Relaxed structures from a DFT study of interstitial F at the threading edge (a-type) dislocation in GaN (P63mc)

They can include metastable forms and reference structures, such as a clean host or a free molecule. Learned potentials proposed many of the starting structures, and made any amorphous part.

The defect in the perfect supercell (FGa336N336, charge +1), relaxed in r2SCAN:
673
Lattice="17.5099 -19.2996 0 20.6935 19.2996 0 0 0 10.3674" pbc="T T T"
Ga 17.475 -17.445 0.003
Ga 15.897 -14.693 0
Ga 19.078 -14.681 0.003
Ga 22.281 -14.693 0.004
Ga 17.499 -11.934 0
Ga 20.69 -11.938 0
Ga 23.878 -11.943 0
Ga 9.554 -9.2 0
Ga 12.737 -9.193 -0.001
Ga 7.969 -6.449 0.005
Ga 11.155 -6.441 0.001
Ga 9.577 -3.689 0.009
Ga 12.752 -3.68 0
Ga 1.532 -0.895 0.021
Ga 11.164 -0.92 0.003
Ga 14.343 -0.918 -0.001
Ga 33.403 -0.917 -0.001
Ga 36.574 -0.913 0.003
Ga 9.561 1.834 0.003
Ga 34.994 1.845 0
Ga 3.132 1.873 0.021
Ga 6.39 1.856 0.023
Ga 7.964 4.6 0.003
Ga 11.146 4.595 0
Ga 9.552 7.353 -0.001
Ga 20.69 10.108 -0.001
Ga 23.875 10.109 0
Ga 19.093 12.864 0
Ga 22.28 12.86 0.004
Ga 25.475 12.861 0.003
Ga 17.494 15.621 0
Ga 20.678 15.62 0.005
Ga 23.87 15.594 0.023
N 6.379 -3.661 1.94
N 19.108 -3.674 1.95
N 22.288 -3.675 1.95
N 25.467 -3.676 1.95
N 28.647 -3.677 1.95
N 7.952 -0.938 1.941
N 17.519 -0.915 1.95
N 20.698 -0.916 1.949
N 23.876 -0.917 1.949
N 27.054 -0.918 1.949
N 30.231 -0.918 1.95
N 19.104 1.842 1.95
N 22.284 1.842 1.949
N 25.463 1.841 1.949
N 28.642 1.84 1.95
N 23.873 4.599 1.95
N 27.053 4.598 1.95
N 17.48 -17.448 1.955
N 15.9 -14.696 1.952
N 19.08 -14.688 1.953
N 22.28 -14.704 1.958
N 11.137 -11.95 1.95
N 14.318 -11.944 1.951
N 17.499 -11.938 1.951
N 20.69 -11.945 1.953
N 23.876 -11.949 1.953
N 9.552 -9.199 1.951
N 12.735 -9.193 1.951
N 15.916 -9.187 1.95
N 19.102 -9.188 1.951
N 22.286 -9.19 1.951
N 25.469 -9.192 1.951
N 7.965 -6.447 1.952
N 11.151 -6.439 1.952
N 14.332 -6.434 1.951
N 17.515 -6.432 1.95
N 20.697 -6.432 1.95
N 23.878 -6.433 1.95
N 27.059 -6.435 1.95
N 30.24 -6.435 1.95
N 9.57 -3.686 1.956
N 12.748 -3.678 1.952
N 15.928 -3.675 1.95
N 31.828 -3.677 1.951
N 1.543 -0.896 1.955
N 4.768 -0.916 1.969
N 11.161 -0.917 1.95
N 14.34 -0.917 1.95
N 33.407 -0.916 1.951
N 36.581 -0.912 1.953
N 6.369 1.843 1.964
N 9.55 1.83 1.956
N 12.738 1.838 1.952
N 15.922 1.841 1.95
N 31.82 1.841 1.95
N 34.998 1.844 1.952
N 3.139 1.864 1.955
N 7.955 4.592 1.957
N 11.14 4.591 1.953
N 14.326 4.596 1.951
N 17.51 4.598 1.95
N 20.692 4.6 1.95
N 30.234 4.596 1.95
N 33.414 4.597 1.951
N 9.549 7.349 1.952
N 12.732 7.35 1.951
N 15.916 7.353 1.951
N 19.1 7.356 1.951
N 22.283 7.358 1.951
N 25.464 7.356 1.951
N 28.647 7.352 1.951
N 11.14 10.107 1.951
N 14.323 10.108 1.951
N 17.507 10.111 1.951
N 20.691 10.113 1.952
N 23.876 10.115 1.953
N 27.059 10.11 1.952
N 15.913 12.866 1.951
N 19.097 12.868 1.953
N 22.283 12.873 1.957
N 25.473 12.873 1.957
N 17.5 15.624 1.953
N 20.687 15.626 1.958
N 23.872 15.619 1.965
Ga 3.126 -1.838 2.533
Ga 4.748 0.965 2.532
Ga 14.307 -15.617 2.591
Ga 17.486 -15.606 2.592
Ga 20.672 -15.588 2.591
Ga 12.726 -12.865 2.59
Ga 15.907 -12.856 2.591
Ga 22.283 -12.856 2.592
Ga 19.09 -12.845 2.59
Ga 11.145 -10.115 2.59
Ga 14.326 -10.107 2.59
Ga 17.507 -10.099 2.59
Ga 20.694 -10.102 2.591
Ga 23.878 -10.106 2.59
Ga 27.06 -10.11 2.59
Ga 9.564 -7.364 2.59
Ga 12.745 -7.356 2.591
Ga 25.468 -7.352 2.589
Ga 28.649 -7.354 2.589
Ga 15.924 -7.349 2.59
Ga 19.106 -7.348 2.59
Ga 22.288 -7.35 2.589
Ga 4.79 -4.591 2.588
Ga 7.981 -4.611 2.58
Ga 11.165 -4.605 2.595
Ga 14.341 -4.596 2.59
Ga 17.52 -4.593 2.589
Ga 20.698 -4.593 2.589
Ga 23.877 -4.594 2.589
Ga 27.056 -4.596 2.589
Ga 30.235 -4.598 2.589
Ga 6.377 -1.845 2.626
Ga 9.579 -1.849 2.579
Ga 12.757 -1.841 2.589
Ga 15.933 -1.837 2.589
Ga 19.109 -1.836 2.589
Ga 22.287 -1.836 2.588
Ga 25.464 -1.838 2.588
Ga 28.641 -1.839 2.589
Ga 31.816 -1.84 2.589
Ga 34.988 -1.84 2.59
Ga 1.551 0.94 2.6
Ga 7.965 0.904 2.588
Ga 11.153 0.917 2.594
Ga 14.335 0.92 2.59
Ga 17.515 0.922 2.589
Ga 20.695 0.922 2.588
Ga 23.873 0.921 2.588
Ga 27.051 0.92 2.589
Ga 30.229 0.919 2.589
Ga 33.405 0.921 2.59
Ga 36.58 0.927 2.592
Ga 6.366 3.686 2.606
Ga 9.553 3.673 2.591
Ga 12.738 3.676 2.59
Ga 15.921 3.678 2.589
Ga 19.102 3.679 2.589
Ga 22.282 3.679 2.589
Ga 25.462 3.677 2.589
Ga 28.642 3.677 2.589
Ga 31.821 3.678 2.59
Ga 7.959 6.436 2.592
Ga 11.143 6.432 2.59
Ga 14.326 6.434 2.59
Ga 17.509 6.435 2.589
Ga 20.691 6.436 2.589
Ga 23.873 6.435 2.589
Ga 27.055 6.433 2.589
Ga 30.237 6.433 2.59
Ga 12.732 9.189 2.59
Ga 15.915 9.19 2.59
Ga 19.098 9.191 2.59
Ga 22.283 9.192 2.591
Ga 25.467 9.19 2.59
Ga 28.652 9.187 2.59
Ga 14.32 11.945 2.59
Ga 17.503 11.946 2.591
Ga 20.688 11.947 2.592
Ga 23.878 11.949 2.591
Ga 27.066 11.942 2.595
Ga 15.905 14.701 2.591
Ga 19.087 14.701 2.593
Ga 22.274 14.701 2.607
Ga 20.647 17.461 2.591
N 14.311 -15.619 4.543
N 17.488 -15.606 4.545
N 20.659 -15.56 4.543
N 12.731 -12.869 4.542
N 15.91 -12.858 4.543
N 22.283 -12.86 4.546
N 19.088 -12.838 4.542
N 11.152 -10.122 4.541
N 14.33 -10.109 4.542
N 17.509 -10.098 4.542
N 20.695 -10.104 4.543
N 23.877 -10.109 4.543
N 27.059 -10.113 4.543
N 9.582 -7.386 4.54
N 12.752 -7.361 4.542
N 15.928 -7.351 4.542
N 19.108 -7.35 4.542
N 22.288 -7.352 4.542
N 25.468 -7.354 4.542
N 28.649 -7.355 4.542
N 8.031 -4.671 4.528
N 4.783 -4.584 4.545
N 11.179 -4.613 4.545
N 14.348 -4.6 4.542
N 17.523 -4.596 4.542
N 20.7 -4.595 4.541
N 23.878 -4.596 4.541
N 27.057 -4.598 4.541
N 30.236 -4.598 4.542
N 9.657 -1.862 4.526
N 3.018 -1.825 4.491
N 12.784 -1.846 4.54
N 15.941 -1.839 4.541
N 19.112 -1.837 4.541
N 22.288 -1.838 4.541
N 25.464 -1.839 4.541
N 28.641 -1.84 4.541
N 31.814 -1.841 4.542
N 34.98 -1.841 4.542
N 7.956 0.909 4.546
N 11.15 0.918 4.548
N 14.334 0.921 4.543
N 17.515 0.922 4.542
N 20.695 0.922 4.541
N 23.873 0.92 4.541
N 27.052 0.919 4.541
N 30.23 0.919 4.542
N 33.407 0.92 4.543
N 36.581 0.925 4.545
N 4.688 1.053 4.492
N 9.55 3.674 4.544
N 12.736 3.678 4.543
N 15.92 3.679 4.542
N 19.102 3.68 4.542
N 22.282 3.679 4.542
N 25.462 3.678 4.542
N 28.643 3.677 4.542
N 31.824 3.677 4.542
N 7.956 6.429 4.545
N 11.141 6.431 4.543
N 14.325 6.434 4.543
N 17.509 6.437 4.542
N 20.691 6.437 4.542
N 23.873 6.436 4.542
N 27.055 6.434 4.542
N 30.239 6.432 4.543
N 12.732 9.188 4.543
N 15.915 9.191 4.543
N 19.1 9.195 4.543
N 22.283 9.195 4.544
N 25.465 9.192 4.543
N 28.652 9.187 4.544
N 14.321 11.945 4.543
N 17.505 11.948 4.544
N 27.064 11.945 4.549
N 20.692 11.954 4.546
N 23.876 11.952 4.545
N 15.907 14.702 4.543
N 19.091 14.703 4.546
N 20.616 17.458 4.543
N 6.643 -1.992 4.624
N 1.548 0.943 4.559
N 6.359 3.664 4.56
N 22.291 14.72 4.562
Ga 4.415 -0.711 5.017
Ga 17.457 -17.434 5.187
Ga 15.892 -14.689 5.183
Ga 19.063 -14.658 5.182
Ga 22.282 -14.69 5.185
Ga 11.139 -11.955 5.182
Ga 14.317 -11.943 5.182
Ga 17.495 -11.927 5.182
Ga 20.69 -11.936 5.183
Ga 23.879 -11.942 5.183
Ga 9.562 -9.215 5.183
Ga 12.739 -9.196 5.182
Ga 15.917 -9.184 5.182
Ga 19.103 -9.184 5.181
Ga 22.287 -9.186 5.182
Ga 25.47 -9.189 5.181
Ga 7.998 -6.487 5.184
Ga 11.163 -6.45 5.183
Ga 14.339 -6.435 5.181
Ga 17.518 -6.431 5.181
Ga 20.699 -6.43 5.181
Ga 23.879 -6.432 5.181
Ga 27.059 -6.434 5.181
Ga 30.239 -6.436 5.181
Ga 6.438 -3.821 5.205
Ga 9.591 -3.699 5.179
Ga 12.763 -3.682 5.182
Ga 15.936 -3.676 5.181
Ga 19.111 -3.674 5.181
Ga 22.289 -3.674 5.18
Ga 25.467 -3.676 5.18
Ga 28.645 -3.677 5.181
Ga 31.823 -3.678 5.181
Ga 1.458 -0.898 5.178
Ga 8.127 -0.908 5.199
Ga 11.213 -0.925 5.183
Ga 14.361 -0.917 5.182
Ga 17.526 -0.916 5.181
Ga 20.7 -0.916 5.18
Ga 23.876 -0.917 5.18
Ga 27.051 -0.918 5.181
Ga 30.225 -0.919 5.181
Ga 33.393 -0.917 5.182
Ga 36.546 -0.912 5.182
Ga 6.359 1.813 5.183
Ga 9.562 1.843 5.184
Ga 12.746 1.842 5.183
Ga 15.927 1.842 5.181
Ga 19.106 1.842 5.181
Ga 22.284 1.841 5.18
Ga 25.462 1.84 5.18
Ga 28.639 1.839 5.181
Ga 31.815 1.841 5.182
Ga 34.987 1.847 5.183
Ga 3.099 1.938 5.178
Ga 7.961 4.594 5.181
Ga 11.147 4.596 5.183
Ga 14.33 4.597 5.181
Ga 17.512 4.598 5.181
Ga 20.692 4.598 5.181
Ga 23.872 4.597 5.181
Ga 27.052 4.596 5.181
Ga 30.232 4.595 5.181
Ga 33.411 4.598 5.182
Ga 28.646 7.348 5.182
Ga 9.552 7.352 5.182
Ga 12.734 7.352 5.181
Ga 15.917 7.353 5.181
Ga 19.1 7.354 5.181
Ga 22.282 7.354 5.181
Ga 25.464 7.351 5.182
Ga 11.141 10.108 5.181
Ga 14.323 10.108 5.181
Ga 17.506 10.108 5.182
Ga 20.691 10.111 5.182
Ga 23.875 10.108 5.183
Ga 27.06 10.101 5.184
Ga 15.91 12.863 5.182
Ga 19.093 12.863 5.183
Ga 22.285 12.868 5.181
Ga 25.468 12.858 5.184
Ga 17.492 15.62 5.183
Ga 20.676 15.618 5.185
Ga 23.897 15.649 5.184
N 5.768 -1.543 5.796
N 17.477 -17.447 7.139
N 15.897 -14.695 7.136
N 19.066 -14.673 7.135
N 22.279 -14.703 7.141
N 11.139 -11.956 7.134
N 14.318 -11.946 7.135
N 17.496 -11.934 7.135
N 20.69 -11.944 7.136
N 23.877 -11.948 7.136
N 9.56 -9.216 7.135
N 12.737 -9.197 7.135
N 15.917 -9.186 7.134
N 19.103 -9.188 7.135
N 22.287 -9.19 7.135
N 25.469 -9.192 7.135
N 7.993 -6.488 7.137
N 11.16 -6.449 7.136
N 14.337 -6.435 7.135
N 17.517 -6.432 7.134
N 20.698 -6.432 7.134
N 23.879 -6.433 7.134
N 27.059 -6.435 7.134
N 30.24 -6.435 7.134
N 9.589 -3.697 7.137
N 12.761 -3.68 7.136
N 15.934 -3.675 7.134
N 19.111 -3.674 7.133
N 22.289 -3.675 7.133
N 25.468 -3.676 7.133
N 28.647 -3.677 7.134
N 31.827 -3.677 7.135
N 1.51 -0.905 7.138
N 8.122 -0.915 7.146
N 11.206 -0.921 7.137
N 14.358 -0.915 7.135
N 17.525 -0.915 7.133
N 20.7 -0.915 7.133
N 23.876 -0.917 7.133
N 27.053 -0.918 7.133
N 30.229 -0.918 7.134
N 33.401 -0.916 7.135
N 36.56 -0.907 7.135
N 6.359 1.818 7.144
N 9.555 1.841 7.138
N 12.743 1.841 7.136
N 15.925 1.843 7.134
N 19.105 1.843 7.133
N 22.285 1.842 7.133
N 25.463 1.841 7.133
N 28.641 1.84 7.133
N 31.819 1.841 7.134
N 34.995 1.845 7.136
N 3.13 1.897 7.138
N 7.964 4.594 7.136
N 11.144 4.595 7.136
N 14.328 4.597 7.135
N 17.511 4.599 7.134
N 20.692 4.6 7.134
N 23.873 4.598 7.134
N 27.053 4.596 7.134
N 30.233 4.595 7.134
N 33.413 4.596 7.135
N 28.647 7.349 7.134
N 9.551 7.35 7.135
N 12.733 7.351 7.135
N 15.917 7.354 7.134
N 19.1 7.356 7.134
N 22.282 7.356 7.135
N 25.464 7.353 7.135
N 11.141 10.107 7.134
N 14.323 10.108 7.134
N 17.507 10.11 7.135
N 20.691 10.112 7.135
N 23.875 10.11 7.136
N 27.059 10.103 7.136
N 15.913 12.865 7.135
N 19.097 12.866 7.137
N 22.285 12.863 7.136
N 25.466 12.863 7.138
N 17.499 15.624 7.136
N 20.684 15.626 7.141
N 23.888 15.639 7.145
N 6.451 -3.826 7.154
F 4.31 -0.654 7.466
Ga 6.532 -1.936 7.553
Ga 14.305 -15.617 7.776
Ga 17.481 -15.604 7.779
Ga 20.651 -15.549 7.782
Ga 12.728 -12.868 7.775
Ga 15.906 -12.856 7.775
Ga 22.284 -12.851 7.777
Ga 19.085 -12.835 7.778
Ga 11.151 -10.123 7.775
Ga 14.328 -10.108 7.774
Ga 17.507 -10.096 7.775
Ga 20.694 -10.101 7.774
Ga 23.878 -10.105 7.774
Ga 27.061 -10.109 7.774
Ga 9.58 -7.388 7.779
Ga 12.751 -7.361 7.775
Ga 25.469 -7.352 7.773
Ga 28.649 -7.354 7.773
Ga 15.927 -7.35 7.774
Ga 19.108 -7.348 7.773
Ga 22.288 -7.349 7.773
Ga 8.037 -4.67 7.8
Ga 4.804 -4.608 7.787
Ga 11.181 -4.614 7.773
Ga 14.349 -4.599 7.775
Ga 17.523 -4.594 7.773
Ga 20.7 -4.593 7.773
Ga 23.878 -4.595 7.772
Ga 27.056 -4.596 7.772
Ga 30.235 -4.598 7.773
Ga 9.652 -1.866 7.796
Ga 12.783 -1.844 7.778
Ga 15.942 -1.838 7.775
Ga 19.113 -1.836 7.773
Ga 22.288 -1.837 7.772
Ga 25.464 -1.838 7.772
Ga 28.64 -1.839 7.773
Ga 31.812 -1.84 7.774
Ga 34.976 -1.84 7.778
Ga 1.546 0.943 7.784
Ga 7.985 0.901 7.787
Ga 11.159 0.916 7.772
Ga 14.339 0.921 7.774
Ga 17.517 0.922 7.773
Ga 20.695 0.922 7.772
Ga 23.873 0.921 7.772
Ga 27.051 0.919 7.772
Ga 30.228 0.919 7.773
Ga 33.403 0.922 7.775
Ga 36.575 0.93 7.779
Ga 6.381 3.704 7.775
Ga 9.561 3.677 7.779
Ga 12.741 3.678 7.774
Ga 15.922 3.679 7.773
Ga 19.102 3.679 7.773
Ga 22.282 3.678 7.772
Ga 25.462 3.677 7.772
Ga 28.642 3.676 7.773
Ga 31.821 3.678 7.774
Ga 7.962 6.44 7.776
Ga 11.145 6.434 7.775
Ga 14.327 6.434 7.773
Ga 17.509 6.435 7.773
Ga 20.691 6.435 7.773
Ga 23.873 6.434 7.773
Ga 27.054 6.432 7.773
Ga 30.237 6.431 7.774
Ga 12.733 9.189 7.773
Ga 15.915 9.19 7.773
Ga 19.098 9.19 7.774
Ga 22.282 9.189 7.775
Ga 25.467 9.187 7.775
Ga 28.653 9.183 7.774
Ga 14.32 11.945 7.773
Ga 17.502 11.945 7.775
Ga 20.685 11.942 7.776
Ga 23.879 11.94 7.779
Ga 27.069 11.938 7.772
Ga 15.904 14.701 7.774
Ga 19.083 14.698 7.777
Ga 22.265 14.678 7.775
Ga 20.603 17.459 7.782
Ga 2.909 -1.946 7.895
Ga 4.731 1.205 7.894
N 6.34 -1.823 9.58
N 14.314 -15.62 9.728
N 17.495 -15.613 9.73
N 20.677 -15.603 9.731
N 12.73 -12.866 9.727
N 15.912 -12.86 9.727
N 19.094 -12.852 9.729
N 22.282 -12.863 9.73
N 11.146 -10.114 9.728
N 14.329 -10.109 9.727
N 17.51 -10.102 9.727
N 20.694 -10.106 9.727
N 23.877 -10.11 9.727
N 27.059 -10.112 9.727
N 9.562 -7.36 9.731
N 12.745 -7.357 9.727
N 15.925 -7.351 9.726
N 19.107 -7.351 9.726
N 22.288 -7.352 9.726
N 25.468 -7.354 9.726
N 28.649 -7.355 9.726
N 4.773 -4.59 9.736
N 7.98 -4.603 9.747
N 11.162 -4.603 9.727
N 14.34 -4.597 9.727
N 17.519 -4.595 9.726
N 20.698 -4.595 9.725
N 23.877 -4.596 9.725
N 27.057 -4.597 9.725
N 30.237 -4.598 9.726
N 9.568 -1.849 9.744
N 12.751 -1.841 9.73
N 15.93 -1.838 9.727
N 19.108 -1.837 9.725
N 22.286 -1.838 9.725
N 25.465 -1.839 9.725
N 28.643 -1.84 9.725
N 31.82 -1.84 9.726
N 34.996 -1.839 9.729
N 1.567 0.931 9.729
N 7.955 0.917 9.735
N 11.146 0.917 9.726
N 14.331 0.92 9.727
N 17.513 0.921 9.726
N 20.694 0.921 9.725
N 23.873 0.92 9.725
N 27.053 0.919 9.725
N 30.232 0.919 9.726
N 33.411 0.92 9.727
N 36.591 0.923 9.73
N 6.362 3.679 9.727
N 9.548 3.672 9.732
N 12.735 3.676 9.728
N 15.919 3.678 9.726
N 19.101 3.679 9.726
N 22.282 3.679 9.725
N 25.463 3.678 9.725
N 28.644 3.677 9.726
N 31.825 3.677 9.726
N 7.957 6.432 9.729
N 11.141 6.431 9.728
N 14.325 6.433 9.726
N 17.509 6.436 9.726
N 20.691 6.437 9.726
N 23.873 6.437 9.726
N 27.055 6.435 9.726
N 30.239 6.434 9.726
N 12.732 9.188 9.726
N 15.915 9.191 9.726
N 19.099 9.193 9.727
N 22.283 9.195 9.728
N 25.466 9.194 9.728
N 28.652 9.19 9.727
N 14.321 11.946 9.726
N 17.505 11.948 9.727
N 27.063 11.949 9.727
N 20.69 11.951 9.729
N 23.877 11.953 9.732
N 15.908 14.703 9.727
N 19.092 14.706 9.73
N 22.277 14.707 9.728
N 20.662 17.464 9.731
N 3.138 -1.841 9.781
N 4.756 0.957 9.781
Ga 6.379 -3.661 10.328
Ga 4.781 -0.924 10.33
Ga 7.952 -0.937 10.329
Ga 11.137 -11.95 10.366
Ga 14.318 -11.943 10.366
Ga 15.917 -9.185 10.366
Ga 19.102 -9.185 10.366
Ga 22.287 -9.186 10.366
Ga 25.469 -9.189 10.365
Ga 14.335 -6.434 10.366
Ga 17.516 -6.431 10.365
Ga 20.698 -6.43 10.365
Ga 23.878 -6.432 10.365
Ga 27.059 -6.434 10.365
Ga 30.239 -6.435 10.365
Ga 15.931 -3.675 10.366
Ga 19.109 -3.674 10.365
Ga 22.288 -3.674 10.364
Ga 25.467 -3.676 10.364
Ga 28.645 -3.677 10.364
Ga 31.824 -3.678 10.365
Ga 17.52 -0.916 10.365
Ga 20.698 -0.916 10.364
Ga 23.875 -0.917 10.364
Ga 27.052 -0.918 10.364
Ga 30.229 -0.919 10.365
Ga 12.742 1.838 10.366
Ga 15.924 1.841 10.365
Ga 19.104 1.841 10.364
Ga 22.284 1.841 10.364
Ga 25.462 1.84 10.364
Ga 28.641 1.839 10.365
Ga 31.818 1.841 10.366
Ga 14.329 4.596 10.365
Ga 17.511 4.597 10.365
Ga 20.692 4.598 10.364
Ga 23.873 4.597 10.365
Ga 27.053 4.596 10.365
Ga 30.233 4.596 10.365
Ga 33.413 4.598 10.366
Ga 12.734 7.351 10.365
Ga 15.917 7.353 10.365
Ga 19.1 7.354 10.365
Ga 22.282 7.354 10.365
Ga 25.465 7.353 10.365
Ga 28.647 7.351 10.365
Ga 11.141 10.108 10.365
Ga 14.323 10.108 10.365
Ga 17.506 10.108 10.366
Ga 27.061 10.106 10.366
Ga 15.91 12.864 10.366
